Relaxed structures from a DFT study of SiH3 adsorbed on Si-terminated CoSi2(111)

They can include metastable forms and reference structures, such as a clean host or a free molecule. Learned potentials proposed many of the starting structures, and made any amorphous part.

A slab (Co36H3Si73), relaxed in rev-vdW-DF2 with the first 54 atoms held:
112
Lattice="11.3475 0 0 -5.6737 9.8272 0 0 0 27.5" pbc="T T F"
Si 0 2.184 6
Si 3.783 2.184 6
Si 7.565 2.184 6
Si -1.891 5.46 6
Si 1.891 5.46 6
Si 5.674 5.46 6
Si -3.782 8.735 6
Si 0 8.735 6
Si 3.783 8.735 6
Co 1.891 1.092 6.772
Co 5.674 1.092 6.772
Co 9.456 1.092 6.772
Co 0 4.368 6.772
Co 3.783 4.368 6.772
Co 7.565 4.368 6.772
Co -1.891 7.643 6.772
Co 1.891 7.643 6.772
Co 5.674 7.643 6.772
Si 0 0 7.544
Si 3.783 0 7.544
Si 7.565 0 7.544
Si -1.891 3.276 7.544
Si 1.891 3.276 7.544
Si 5.674 3.276 7.544
Si -3.783 6.552 7.544
Si 0 6.552 7.544
Si 3.783 6.552 7.544
Si 1.891 1.092 9.088
Si 5.674 1.092 9.088
Si 9.456 1.092 9.088
Si 0 4.368 9.088
Si 3.783 4.368 9.088
Si 7.565 4.368 9.088
Si -1.891 7.643 9.088
Si 1.891 7.643 9.088
Si 5.674 7.643 9.088
Co 0 0 9.861
Co 3.783 0 9.861
Co 7.565 0 9.861
Co -1.891 3.276 9.861
Co 1.891 3.276 9.861
Co 5.674 3.276 9.861
Co -3.783 6.552 9.861
Co 0 6.552 9.861
Co 3.783 6.552 9.861
Si 0 2.184 10.633
Si 3.783 2.184 10.633
Si 7.565 2.184 10.633
Si -1.891 5.46 10.633
Si 1.891 5.46 10.633
Si 5.674 5.46 10.633
Si -3.782 8.735 10.633
Si 0 8.735 10.633
Si 3.783 8.735 10.633
Si -1.855 3.263 12.187
Si 1.921 3.259 12.192
Si 5.708 3.261 12.188
Si -3.743 6.531 12.196
Si 0.03 6.531 12.192
Si 3.801 6.525 12.194
Si -5.641 9.819 12.196
Si -1.859 9.809 12.19
Si 1.927 9.808 12.188
Co 3.815 2.169 12.928
Co 7.599 2.168 12.928
Co 1.905 5.435 12.949
Co 5.699 5.445 12.931
Co -3.751 8.72 12.938
Co 0.033 8.72 12.93
Co 3.813 8.712 12.929
Co 0.031 2.183 12.955
Co -1.851 5.439 12.956
Si 1.917 1.083 13.71
Si 5.696 1.077 13.698
Si 9.482 1.078 13.697
Si 3.804 4.353 13.713
Si 7.59 4.352 13.698
Si -1.863 7.63 13.712
Si 1.915 7.627 13.714
Si 5.7 7.629 13.71
Si 0.02 4.352 13.772
Si 3.817 2.166 15.236
Si 7.556 2.152 15.23
Si 5.697 5.446 15.245
Si 0.026 8.734 15.238
Si 3.808 8.719 15.242
Si 0.017 2.181 15.276
Si -1.865 5.439 15.275
Si 1.903 5.44 15.263
Si -3.754 8.724 15.256
Co 1.911 1.087 16.012
Co 5.687 1.075 16.008
Co 9.468 1.077 15.989
Co 7.582 4.346 15.992
Co 3.803 4.36 16.019
Co -1.864 7.628 16.015
Co 1.919 7.628 16.021
Co 5.698 7.63 16.015
Co 0.017 4.357 16.184
Si 1.961 3.249 16.672
Si 9.404 3.219 16.704
Si 5.687 3.261 16.69
Si -3.767 6.537 16.686
Si 3.807 6.545 16.694
Si 0.031 6.598 16.673
Si -5.662 9.817 16.678
Si -1.879 9.817 16.703
Si 1.904 9.817 16.687
H -1.782 3.299 18.436
Si -0.37 4.165 18.397
H -0.89 5.286 19.245
H 0.388 3.224 19.283

A slab (Co36H3Si73), relaxed in rev-vdW-DF2 with the first 54 atoms held:
112
Lattice="11.3475 0 0 -5.6737 9.8272 0 0 0 27.5" pbc="T T F"
Si 0 2.184 6
Si 3.783 2.184 6
Si 7.565 2.184 6
Si -1.891 5.46 6
Si 1.891 5.46 6
Si 5.674 5.46 6
Si -3.782 8.735 6
Si 0 8.735 6
Si 3.783 8.735 6
Co 1.891 1.092 6.772
Co 5.674 1.092 6.772
Co 9.456 1.092 6.772
Co 0 4.368 6.772
Co 3.783 4.368 6.772
Co 7.565 4.368 6.772
Co -1.891 7.643 6.772
Co 1.891 7.643 6.772
Co 5.674 7.643 6.772
Si 0 0 7.544
Si 3.783 0 7.544
Si 7.565 0 7.544
Si -1.891 3.276 7.544
Si 1.891 3.276 7.544
Si 5.674 3.276 7.544
Si -3.783 6.552 7.544
Si 0 6.552 7.544
Si 3.783 6.552 7.544
Si 1.891 1.092 9.088
Si 5.674 1.092 9.088
Si 9.456 1.092 9.088
Si 0 4.368 9.088
Si 3.783 4.368 9.088
Si 7.565 4.368 9.088
Si -1.891 7.643 9.088
Si 1.891 7.643 9.088
Si 5.674 7.643 9.088
Co 0 0 9.861
Co 3.783 0 9.861
Co 7.565 0 9.861
Co -1.891 3.276 9.861
Co 1.891 3.276 9.861
Co 5.674 3.276 9.861
Co -3.783 6.552 9.861
Co 0 6.552 9.861
Co 3.783 6.552 9.861
Si 0 2.184 10.633
Si 3.783 2.184 10.633
Si 7.565 2.184 10.633
Si -1.891 5.46 10.633
Si 1.891 5.46 10.633
Si 5.674 5.46 10.633
Si -3.782 8.735 10.633
Si 0 8.735 10.633
Si 3.783 8.735 10.633
Si -1.849 3.252 12.196
Si 1.926 3.253 12.193
Si 5.704 3.251 12.196
Si -3.746 6.538 12.196
Si 0.036 6.531 12.189
Si 3.818 6.531 12.189
Si -5.637 9.809 12.193
Si -1.856 9.807 12.193
Si 1.927 9.806 12.189
Co 0.041 2.16 12.948
Co 3.807 2.16 12.946
Co 7.599 2.163 12.935
Co -1.856 5.441 12.935
Co 1.925 5.44 12.931
Co 5.707 5.441 12.934
Co -3.749 8.726 12.946
Co 0.033 8.716 12.93
Co 3.816 8.716 12.931
Si 5.7 1.075 13.713
Si 9.486 1.074 13.714
Si 0.03 4.351 13.714
Si 3.81 4.35 13.713
Si 7.593 4.351 13.711
Si -1.863 7.629 13.713
Si 1.92 7.627 13.703
Si 5.702 7.628 13.713
Si 1.92 1.076 13.759
Si 1.921 5.457 15.239
Si 0.042 8.711 15.239
Si 3.8 8.711 15.24
Si 0.039 2.162 15.264
Si 3.802 2.161 15.263
Si 7.595 2.164 15.252
Si -1.859 5.443 15.252
Si 5.701 5.444 15.251
Si -3.753 8.73 15.263
Co 5.698 1.077 16.016
Co 9.488 1.076 16.018
Co 0.03 4.348 16.018
Co 3.809 4.348 16.017
Co 7.593 4.352 16.013
Co -1.866 7.63 16.017
Co 1.919 7.628 16.008
Co 5.704 7.63 16.016
Co 1.919 1.076 16.147
Si -1.874 3.266 16.696
Si 1.916 3.306 16.679
Si 5.702 3.266 16.691
Si -3.76 6.533 16.691
Si 0.025 6.541 16.703
Si 3.804 6.539 16.703
Si -1.828 9.791 16.679
Si 1.913 9.811 16.703
Si 5.66 9.791 16.679
Si 1.912 1.08 18.529
H 0.71 1.777 19.108
H 3.115 1.772 19.113
H -3.764 9.52 19.114

A slab (Co36H3Si73), relaxed in rev-vdW-DF2 with the first 54 atoms held:
112
Lattice="11.3475 0 0 -5.6737 9.8272 0 0 0 27.5" pbc="T T F"
Si 0 2.184 6
Si 3.783 2.184 6
Si 7.565 2.184 6
Si -1.891 5.46 6
Si 1.891 5.46 6
Si 5.674 5.46 6
Si -3.782 8.735 6
Si 0 8.735 6
Si 3.783 8.735 6
Co 1.891 1.092 6.772
Co 5.674 1.092 6.772
Co 9.456 1.092 6.772
Co 0 4.368 6.772
Co 3.783 4.368 6.772
Co 7.565 4.368 6.772
Co -1.891 7.643 6.772
Co 1.891 7.643 6.772
Co 5.674 7.643 6.772
Si 0 0 7.544
Si 3.783 0 7.544
Si 7.565 0 7.544
Si -1.891 3.276 7.544
Si 1.891 3.276 7.544
Si 5.674 3.276 7.544
Si -3.783 6.552 7.544
Si 0 6.552 7.544
Si 3.783 6.552 7.544
Si 1.891 1.092 9.088
Si 5.674 1.092 9.088
Si 9.456 1.092 9.088
Si 0 4.368 9.088
Si 3.783 4.368 9.088
Si 7.565 4.368 9.088
Si -1.891 7.643 9.088
Si 1.891 7.643 9.088
Si 5.674 7.643 9.088
Co 0 0 9.861
Co 3.783 0 9.861
Co 7.565 0 9.861
Co -1.891 3.276 9.861
Co 1.891 3.276 9.861
Co 5.674 3.276 9.861
Co -3.783 6.552 9.861
Co 0 6.552 9.861
Co 3.783 6.552 9.861
Si 0 2.184 10.633
Si 3.783 2.184 10.633
Si 7.565 2.184 10.633
Si -1.891 5.46 10.633
Si 1.891 5.46 10.633
Si 5.674 5.46 10.633
Si -3.782 8.735 10.633
Si 0 8.735 10.633
Si 3.783 8.735 10.633
Si -1.859 3.254 12.193
Si 1.919 3.252 12.196
Si 5.713 3.253 12.196
Si -3.749 6.532 12.189
Si 0.033 6.532 12.189
Si 3.816 6.539 12.196
Si -5.641 9.808 12.193
Si -1.858 9.807 12.189
Si 1.926 9.81 12.193
Co 0.021 2.161 12.945
Co 3.814 2.164 12.935
Co 7.603 2.162 12.947
Co -1.86 5.442 12.931
Co 1.921 5.442 12.934
Co 5.706 5.442 12.935
Co -3.752 8.718 12.93
Co 0.031 8.717 12.931
Co 3.812 8.728 12.945
Si 1.915 1.076 13.713
Si 5.7 1.076 13.714
Si 0.024 4.352 13.713
Si 3.808 4.353 13.711
Si 7.593 4.353 13.714
Si -1.866 7.628 13.704
Si 1.917 7.63 13.713
Si 5.699 7.631 13.713
Si 9.482 1.077 13.758
Si -1.866 5.459 15.239
Si -3.745 8.714 15.239
Si 0.013 8.714 15.239
Si 0.015 2.164 15.262
Si 3.808 2.167 15.252
Si 7.599 2.164 15.263
Si 1.914 5.446 15.251
Si 5.702 5.446 15.252
Si 3.807 8.732 15.262
Co 1.911 1.079 16.016
Co 5.701 1.078 16.018
Co 0.022 4.351 16.017
Co 3.806 4.354 16.013
Co 7.591 4.351 16.018
Co -1.868 7.63 16.009
Co 1.916 7.633 16.017
Co 5.695 7.633 16.016
Co 9.479 1.078 16.143
Si -1.871 3.308 16.679
Si 1.914 3.268 16.691
Si 5.686 3.268 16.697
Si -3.762 6.543 16.703
Si 0.016 6.542 16.702
Si 3.801 6.536 16.691
Si -5.616 9.794 16.678
Si -1.874 9.814 16.703
Si 1.873 9.793 16.679
Si 9.472 1.08 18.524
H -0.676 1.779 19.105
H 8.265 1.771 19.1
H 3.803 9.519 19.103

A slab (Co36H3Si73), relaxed in rev-vdW-DF2 with the first 54 atoms held:
112
Lattice="11.3475 0 0 -5.6737 9.8272 0 0 0 27.5" pbc="T T F"
Si 0 2.184 6
Si 3.783 2.184 6
Si 7.565 2.184 6
Si -1.891 5.46 6
Si 1.891 5.46 6
Si 5.674 5.46 6
Si -3.782 8.735 6
Si 0 8.735 6
Si 3.783 8.735 6
Co 1.891 1.092 6.772
Co 5.674 1.092 6.772
Co 9.456 1.092 6.772
Co 0 4.368 6.772
Co 3.783 4.368 6.772
Co 7.565 4.368 6.772
Co -1.891 7.643 6.772
Co 1.891 7.643 6.772
Co 5.674 7.643 6.772
Si 0 0 7.544
Si 3.783 0 7.544
Si 7.565 0 7.544
Si -1.891 3.276 7.544
Si 1.891 3.276 7.544
Si 5.674 3.276 7.544
Si -3.783 6.552 7.544
Si 0 6.552 7.544
Si 3.783 6.552 7.544
Si 1.891 1.092 9.088
Si 5.674 1.092 9.088
Si 9.456 1.092 9.088
Si 0 4.368 9.088
Si 3.783 4.368 9.088
Si 7.565 4.368 9.088
Si -1.891 7.643 9.088
Si 1.891 7.643 9.088
Si 5.674 7.643 9.088
Co 0 0 9.861
Co 3.783 0 9.861
Co 7.565 0 9.861
Co -1.891 3.276 9.861
Co 1.891 3.276 9.861
Co 5.674 3.276 9.861
Co -3.783 6.552 9.861
Co 0 6.552 9.861
Co 3.783 6.552 9.861
Si 0 2.184 10.633
Si 3.783 2.184 10.633
Si 7.565 2.184 10.633
Si -1.891 5.46 10.633
Si 1.891 5.46 10.633
Si 5.674 5.46 10.633
Si -3.782 8.735 10.633
Si 0 8.735 10.633
Si 3.783 8.735 10.633
Si -1.859 3.257 12.178
Si 1.925 3.255 12.194
Si 5.709 3.253 12.193
Si -3.745 6.533 12.193
Si 0.033 6.533 12.193
Si 3.818 6.532 12.188
Si -5.639 9.809 12.194
Si -1.857 9.808 12.19
Si 1.924 9.808 12.193
Co 3.814 2.164 12.945
Co 1.928 5.445 12.929
Co 5.702 5.444 12.927
Co -3.749 8.719 12.945
Co 0.029 8.719 12.945
Co 3.814 8.711 12.929
Co 0.031 2.166 12.951
Co 7.596 2.164 12.951
Co -1.858 5.443 12.951
Si 1.918 1.077 13.713
Si 5.698 1.077 13.716
Si 9.482 1.071 13.694
Si 0.032 4.356 13.694
Si 3.81 4.353 13.707
Si 7.586 4.356 13.693
Si -1.866 7.63 13.715
Si 1.917 7.629 13.709
Si 5.701 7.628 13.707
Si 1.93 5.451 15.24
Si 5.691 5.45 15.24
Si 3.81 8.707 15.24
Si 0.024 2.171 15.275
Si 3.81 2.171 15.262
Si 7.596 2.17 15.275
Si -1.863 5.441 15.275
Si -3.757 8.719 15.262
Si 0.029 8.719 15.261
Co 1.916 1.078 16.02
Co 5.701 1.079 16.024
Co 9.481 1.054 15.978
Co 0.046 4.366 15.977
Co 3.809 4.36 16.012
Co 7.572 4.365 15.976
Co -1.866 7.628 16.024
Co 1.922 7.626 16.014
Co 5.694 7.626 16.012
Si -1.869 3.264 16.675
Si 1.918 3.272 16.675
Si 5.689 3.272 16.675
Si -3.771 6.541 16.675
Si 0.031 6.542 16.675
Si 3.803 6.54 16.702
Si -5.656 9.807 16.675
Si -1.872 9.817 16.688
Si 1.916 9.806 16.675
Si -1.82 3.247 19.022
H -0.587 2.537 19.482
H 8.314 2.539 19.533
H -1.81 4.656 19.522

A slab (Co36H3Si73), relaxed in rev-vdW-DF2 with the first 54 atoms held:
112
Lattice="11.3475 0 0 -5.6737 9.8272 0 0 0 27.5" pbc="T T F"
Si 0 2.184 6
Si 3.783 2.184 6
Si 7.565 2.184 6
Si -1.891 5.46 6
Si 1.891 5.46 6
Si 5.674 5.46 6
Si -3.782 8.735 6
Si 0 8.735 6
Si 3.783 8.735 6
Co 1.891 1.092 6.772
Co 5.674 1.092 6.772
Co 9.456 1.092 6.772
Co 0 4.368 6.772
Co 3.783 4.368 6.772
Co 7.565 4.368 6.772
Co -1.891 7.643 6.772
Co 1.891 7.643 6.772
Co 5.674 7.643 6.772
Si 0 0 7.544
Si 3.783 0 7.544
Si 7.565 0 7.544
Si -1.891 3.276 7.544
Si 1.891 3.276 7.544
Si 5.674 3.276 7.544
Si -3.783 6.552 7.544
Si 0 6.552 7.544
Si 3.783 6.552 7.544
Si 1.891 1.092 9.088
Si 5.674 1.092 9.088
Si 9.456 1.092 9.088
Si 0 4.368 9.088
Si 3.783 4.368 9.088
Si 7.565 4.368 9.088
Si -1.891 7.643 9.088
Si 1.891 7.643 9.088
Si 5.674 7.643 9.088
Co 0 0 9.861
Co 3.783 0 9.861
Co 7.565 0 9.861
Co -1.891 3.276 9.861
Co 1.891 3.276 9.861
Co 5.674 3.276 9.861
Co -3.783 6.552 9.861
Co 0 6.552 9.861
Co 3.783 6.552 9.861
Si 0 2.184 10.633
Si 3.783 2.184 10.633
Si 7.565 2.184 10.633
Si -1.891 5.46 10.633
Si 1.891 5.46 10.633
Si 5.674 5.46 10.633
Si -3.782 8.735 10.633
Si 0 8.735 10.633
Si 3.783 8.735 10.633
Si 0.027 0.008 12.197
Si -1.858 3.269 12.179
Si 1.914 3.262 12.189
Si 5.705 3.264 12.184
Si -3.739 6.53 12.198
Si 0.021 6.534 12.189
Si 3.787 6.525 12.191
Si -1.865 9.814 12.185
Si 1.922 9.813 12.183
Co 3.811 2.173 12.925
Co 7.599 2.173 12.936
Co 5.69 5.45 12.922
Co -3.757 8.724 12.932
Co 0.026 8.726 12.926
Co 3.807 8.712 12.922
Co 0.024 2.2 12.983
Co -1.847 5.436 12.985
Co 1.889 5.434 12.957
Si 1.912 1.085 13.704
Si 5.692 1.082 13.692
Si 9.476 1.074 13.688
Si 3.798 4.356 13.706
Si 7.577 4.358 13.687
Si -1.869 7.633 13.709
Si 1.908 7.632 13.707
Si 5.694 7.633 13.699
Si 0.021 4.361 13.816
Si 3.814 2.164 15.22
Si 7.542 2.155 15.234
Si 5.687 5.454 15.231
Si -3.767 8.727 15.244
Si 0.014 8.748 15.222
Si 3.801 8.723 15.229
Si -0.002 2.217 15.311
Si -1.85 5.418 15.312
Si 1.907 5.453 15.263
Co 1.897 1.082 16.003
Co 5.676 1.079 16.009
Co 9.455 1.073 15.973
Co 3.799 4.371 16.012
Co 7.561 4.353 15.971
Co -1.884 7.633 16.01
Co 1.915 7.635 16.014
Co 5.686 7.634 16.007
Co 0.083 4.403 16.309
Si 2.018 3.205 16.666
Si 9.353 3.202 16.725
Si 5.673 3.267 16.671
Si 7.564 6.546 16.666
Si 3.808 6.557 16.682
Si 0.013 6.682 16.67
Si -1.893 9.819 16.687
Si 1.893 9.816 16.67
Si 5.676 9.813 16.658
H 0.607 4.703 17.77
Si -0.761 3.934 18.497
H -0.045 2.925 19.332
H -1.285 5.067 19.314
